Relaxed structures: TaRh

Films of TaRh with (001) faces were cut to different thicknesses. Each has the bulk's composition, and bare surfaces. Indices refer to the conventional cell of the ordered crystal (P2/m). On the hexagonal axes of the simpler crystal in which Rh and Ta aren't told apart, (001) is of the type {0001}. The in-plane lattice was held at the bulk's, and all atoms relaxed.

TaRh (P2/m), relaxed in r2SCAN:
{"group": "P2/m", "cell": {"a": 4.838, "b": 2.834, "c": 7.114, "beta": 105.25}, "sites": [["Rh", "1e", 0.5, 0.5, 0], ["Rh", "2n", 0.2498, 0.5, 0.3289], ["Ta", "1a", 0, 0, 0], ["Ta", "2m", 0.2608, 0, 0.6608]]}

TaRh (P2/m), relaxed in r2SCAN+SOC:
{"group": "P2/m", "cell": {"a": 4.833, "b": 2.837, "c": 7.112, "beta": 105.31}, "sites": [["Rh", "1e", 0.5, 0.5, 0], ["Rh", "2n", 0.2495, 0.5, 0.3288], ["Ta", "1a", 0, 0, 0], ["Ta", "2m", 0.2614, 0, 0.6606]]}

The (001) surface of TaRh (P2/m), 4.5 Å film, relaxed in r2SCAN:
4
Lattice="4.839 0 0 0 2.8338 0 0 0 15.3158" pbc="T T F"
Rh 0.306 1.417 6.354
Ta 2.725 0 6.756
Ta 0.306 0 8.56
Rh 2.725 1.417 8.962

The (001) surface of TaRh (P2/m), 4.5 Å film, relaxed in PBEsol:
4
Lattice="4.8156 0 0 0 2.8248 0 0 0 15.3158" pbc="T T F"
Rh 0.304 1.412 6.356
Ta 2.712 0 6.762
Ta 0.304 0 8.554
Rh 2.712 1.412 8.96

The (001) surface of TaRh (P2/m), 4.5 Å film, relaxed in r2SCAN+SOC:
4
Lattice="4.8327 0 0 0 2.8373 0 0 0 15.3158" pbc="T T F"
Rh 0.305 1.419 6.355
Ta 2.722 0 6.756
Ta 0.305 0 8.56
Rh 2.722 1.419 8.961

The (001) surface of TaRh (P2/m), 11.3 Å film, relaxed in r2SCAN:
10
Lattice="4.839 0 0 0 2.8338 0 0 0 22.1197" pbc="T T F"
Ta 2.179 0 6.457
Rh 4.594 1.417 6.643
Rh 2.217 1.417 8.674
Ta 4.656 0 8.855
Ta 3.031 0 11.06
Rh 0.611 1.417 11.06
Ta 1.406 0 13.264
Rh 3.845 1.417 13.445
Rh 1.467 1.417 15.476
Ta 3.882 0 15.663

The (001) surface of TaRh (P2/m), 11.3 Å film, relaxed in PBEsol:
10
Lattice="4.8156 0 0 0 2.8248 0 0 0 22.1197" pbc="T T F"
Ta 2.524 0 6.532
Rh 0.148 1.412 6.634
Rh 2.245 1.412 8.731
Ta 4.685 0 8.846
Ta 3.016 0 11.06
Rh 0.608 1.412 11.06
Ta 1.347 0 13.273
Rh 3.787 1.412 13.389
Rh 1.068 1.412 15.486
Ta 3.508 0 15.587

The (001) surface of TaRh (P2/m), 11.3 Å film, relaxed in r2SCAN+SOC:
10
Lattice="4.8327 0 0 0 2.8373 0 0 0 22.1197" pbc="T T F"
Ta 2.218 0 6.455
Rh 4.634 1.419 6.643
Rh 2.221 1.419 8.673
Ta 4.661 0 8.854
Ta 3.027 0 11.06
Rh 0.61 1.419 11.06
Ta 1.392 0 13.266
Rh 3.832 1.419 13.446
Rh 1.419 1.419 15.476
Ta 3.835 0 15.664

The (001) surface of TaRh (P2/m), 18.1 Å film, relaxed in r2SCAN:
16
Lattice="4.839 0 0 0 2.8338 0 0 0 28.9236" pbc="T T F"
Ta 2.137 0 6.436
Rh 4.555 1.417 6.609
Rh 2.188 1.417 8.668
Ta 4.617 0 8.81
Rh 0.531 1.417 11.01
Ta 2.919 0 11.095
Ta 1.148 0 13.324
Rh 3.64 1.417 13.33
Ta 3.105 0 15.6
Rh 0.613 1.417 15.594
Ta 1.334 0 17.829
Rh 3.722 1.417 17.913
Ta 4.475 0 20.114
Rh 2.065 1.417 20.255
Rh 4.537 1.417 22.315
Ta 2.116 0 22.488

The (001) surface of TaRh (P2/m), 18.1 Å film, relaxed in PBEsol:
16
Lattice="4.8156 0 0 0 2.8248 0 0 0 28.9236" pbc="T T F"
Ta 2.786 0 6.602
Rh 0.411 1.412 6.592
Ta 4.775 0 8.787
Rh 2.323 1.412 8.801
Ta 3.001 0 11.077
Rh 0.597 1.412 11.052
Ta 1.168 0 13.34
Rh 3.637 1.412 13.322
Ta 3.064 0 15.583
Rh 0.595 1.412 15.601
Ta 1.232 0 17.846
Rh 3.635 1.412 17.872
Ta 4.272 0 20.136
Rh 1.909 1.412 20.123
Ta 1.446 0 22.322
Rh 3.821 1.412 22.331

The (001) surface of TaRh (P2/m), 18.1 Å film, relaxed in r2SCAN+SOC:
16
Lattice="4.8327 0 0 0 2.8373 0 0 0 28.9236" pbc="T T F"
Ta 2.176 0 6.435
Rh 4.593 1.419 6.612
Rh 2.199 1.419 8.669
Ta 4.63 0 8.81
Rh 0.536 1.419 11.012
Ta 2.919 0 11.091
Ta 1.145 0 13.328
Rh 3.635 1.419 13.326
Ta 3.103 0 15.595
Rh 0.612 1.419 15.598
Ta 1.328 0 17.833
Rh 3.711 1.419 17.912
Ta 4.45 0 20.113
Rh 2.048 1.419 20.255
Rh 4.487 1.419 22.311
Ta 2.071 0 22.489
